Relaxed structures: Zn(0001) on MgO(001) (rock salt structure)

The metal film is strained to fit the substrate, and the learned potential PET-MAD placed it. DFT then relaxed the substrate's upper half and the film's two nearest planes, with the rest of the film rigid.

The strained film alone (60 Zn atoms), relaxed in r2SCAN+rVV10:
60
Lattice="2.9665 8.8994 0 -8.8994 2.9665 0 0 0 27.6374" pbc="T T F"
Zn -6.094 6.317 14.84
Zn -5.703 11.462 14.838
Zn -1.947 0.984 14.923
Zn 0.429 2.168 14.905
Zn -4.118 2.363 14.906
Zn -1.745 3.553 14.907
Zn -6.294 3.745 14.901
Zn 0.628 4.737 14.912
Zn -3.916 4.932 14.918
Zn -1.545 6.122 14.9
Zn 0.823 7.311 14.921
Zn -3.721 7.504 14.915
Zn -1.352 8.692 14.9
Zn -5.899 8.889 14.859
Zn -3.524 10.077 14.907
Zn -1.073 2.216 17.333
Zn -5.628 2.414 17.327
Zn -3.252 3.6 17.334
Zn -7.802 3.793 17.325
Zn -0.875 4.788 17.335
Zn -5.431 4.989 17.323
Zn 1.502 5.973 17.321
Zn -3.055 6.171 17.327
Zn -7.596 6.368 17.321
Zn -0.678 7.358 17.335
Zn -5.235 7.556 17.313
Zn 1.7 8.544 17.325
Zn -2.859 8.742 17.328
Zn -0.481 9.928 17.336
Zn -5.038 10.125 17.311
Zn -1.937 0.974 19.709
Zn 0.436 2.16 19.709
Zn -4.113 2.358 19.709
Zn -1.74 3.545 19.709
Zn -6.288 3.743 19.709
Zn 0.634 4.731 19.709
Zn -3.915 4.929 19.709
Zn -1.542 6.116 19.709
Zn -6.09 6.313 19.709
Zn 0.831 7.302 19.709
Zn -3.717 7.5 19.709
Zn -1.344 8.687 19.709
Zn -5.893 8.884 19.709
Zn -3.52 10.071 19.709
Zn -5.695 11.455 19.709
Zn -1.08 2.226 22.08
Zn -5.629 2.424 22.08
Zn -3.256 3.611 22.08
Zn -7.804 3.808 22.08
Zn -0.883 4.797 22.08
Zn -5.431 4.995 22.08
Zn 1.49 5.984 22.08
Zn -3.058 6.182 22.08
Zn -7.607 6.379 22.08
Zn -0.685 7.368 22.08
Zn -5.234 7.566 22.08
Zn 1.688 8.555 22.08
Zn -2.86 8.753 22.08
Zn -0.487 9.939 22.08
Zn -5.036 10.137 22.08

The substrate's slab alone (40 Mg and 40 O atoms), relaxed in r2SCAN+rVV10:
80
Lattice="2.9665 8.8994 0 -8.8994 2.9665 0 0 0 27.6374" pbc="T T F"
Mg 0 0 5.54
O -4.45 1.483 5.5
O -1.483 1.483 5.5
Mg -5.933 2.966 5.54
Mg -2.966 2.966 5.54
Mg 0 2.966 5.54
O -7.416 4.45 5.5
O -4.45 4.45 5.5
O -1.483 4.45 5.5
O 1.483 4.45 5.5
Mg -5.933 5.933 5.54
Mg -2.966 5.933 5.54
Mg 0 5.933 5.54
O -4.45 7.416 5.5
O -1.483 7.416 5.5
O 1.483 7.416 5.5
Mg -5.933 8.899 5.54
Mg -2.967 8.899 5.54
Mg 0 8.899 5.54
O -4.45 10.383 5.5
O 0 0 7.622
Mg -4.45 1.483 7.622
Mg -1.483 1.483 7.622
O -5.933 2.967 7.622
O -2.966 2.966 7.622
O 0 2.966 7.622
Mg -7.416 4.45 7.622
Mg -4.45 4.45 7.622
Mg -1.483 4.45 7.622
Mg 1.483 4.45 7.622
O -5.933 5.933 7.622
O -2.966 5.933 7.622
O 0 5.933 7.622
Mg -4.45 7.416 7.622
Mg -1.483 7.416 7.622
Mg 1.483 7.416 7.622
O -5.933 8.899 7.622
O -2.966 8.899 7.622
O 0 8.899 7.622
Mg -4.45 10.383 7.622
Mg 0 0 9.72
O -4.45 1.483 9.72
O -1.483 1.483 9.72
Mg -5.933 2.967 9.72
Mg -2.966 2.966 9.72
Mg 0 2.966 9.72
O -7.416 4.45 9.72
O -4.45 4.45 9.72
O -1.483 4.45 9.72
O 1.483 4.45 9.72
Mg -5.933 5.933 9.72
Mg -2.966 5.933 9.72
Mg 0 5.933 9.72
O -4.45 7.416 9.72
O -1.483 7.416 9.72
O 1.483 7.416 9.72
Mg -5.933 8.899 9.72
Mg -2.966 8.899 9.72
Mg 0 8.899 9.72
O -4.45 10.383 9.72
O 0 0 11.841
Mg -4.45 1.483 11.801
Mg -1.483 1.483 11.801
O -5.933 2.967 11.841
O -2.967 2.966 11.841
O 0 2.966 11.841
Mg -7.416 4.45 11.801
Mg -4.45 4.45 11.801
Mg -1.483 4.45 11.801
Mg 1.483 4.45 11.801
O -5.933 5.933 11.841
O -2.967 5.933 11.841
O 0 5.933 11.841
Mg -4.45 7.416 11.801
Mg -1.483 7.416 11.801
Mg 1.483 7.416 11.801
O -5.933 8.899 11.841
O -2.967 8.899 11.841
O 0 8.899 11.841
Mg -4.45 10.383 11.801

The strained film alone (60 Zn atoms), relaxed in r2SCAN+rVV10:
60
Lattice="2.9665 8.8994 0 -8.8994 2.9665 0 0 0 27.6374" pbc="T T F"
Zn -1.896 1.017 14.059
Zn 0.477 2.204 14.059
Zn -4.072 2.402 14.059
Zn -1.699 3.588 14.059
Zn -6.247 3.786 14.059
Zn 0.674 4.775 14.059
Zn -3.874 4.973 14.059
Zn -1.501 6.159 14.059
Zn -6.05 6.357 14.059
Zn 0.872 7.346 14.059
Zn -3.676 7.544 14.059
Zn -1.303 8.73 14.059
Zn -5.852 8.928 14.059
Zn -3.479 10.115 14.059
Zn -5.654 11.499 14.059
Zn -1.028 2.247 16.502
Zn -5.576 2.445 16.502
Zn -3.203 3.631 16.502
Zn -7.752 3.829 16.502
Zn -0.83 4.818 16.502
Zn -5.378 5.016 16.502
Zn 1.543 6.005 16.502
Zn -3.005 6.202 16.502
Zn -7.554 6.4 16.502
Zn -0.632 7.389 16.502
Zn -5.181 7.587 16.502
Zn 1.741 8.576 16.502
Zn -2.807 8.773 16.502
Zn -0.434 9.96 16.502
Zn -4.983 10.158 16.502
Zn -1.889 1.006 18.88
Zn 0.484 2.193 18.88
Zn -4.064 2.391 18.88
Zn -1.691 3.577 18.88
Zn -6.24 3.775 18.88
Zn 0.682 4.764 18.88
Zn -3.867 4.961 18.88
Zn -1.494 6.148 18.88
Zn -6.042 6.346 18.88
Zn 0.88 7.335 18.88
Zn -3.669 7.532 18.88
Zn -1.296 8.719 18.88
Zn -5.844 8.917 18.88
Zn -3.471 10.103 18.88
Zn -5.647 11.488 18.88
Zn -1.032 2.259 21.25
Zn -5.581 2.456 21.25
Zn -3.207 3.643 21.25
Zn -7.756 3.841 21.25
Zn -0.834 4.83 21.25
Zn -5.383 5.027 21.25
Zn 1.539 6.016 21.25
Zn -3.01 6.214 21.25
Zn -7.558 6.412 21.25
Zn -0.637 7.4 21.25
Zn -5.185 7.598 21.25
Zn 1.737 8.587 21.25
Zn -2.812 8.785 21.25
Zn -0.439 9.972 21.25
Zn -4.987 10.169 21.25
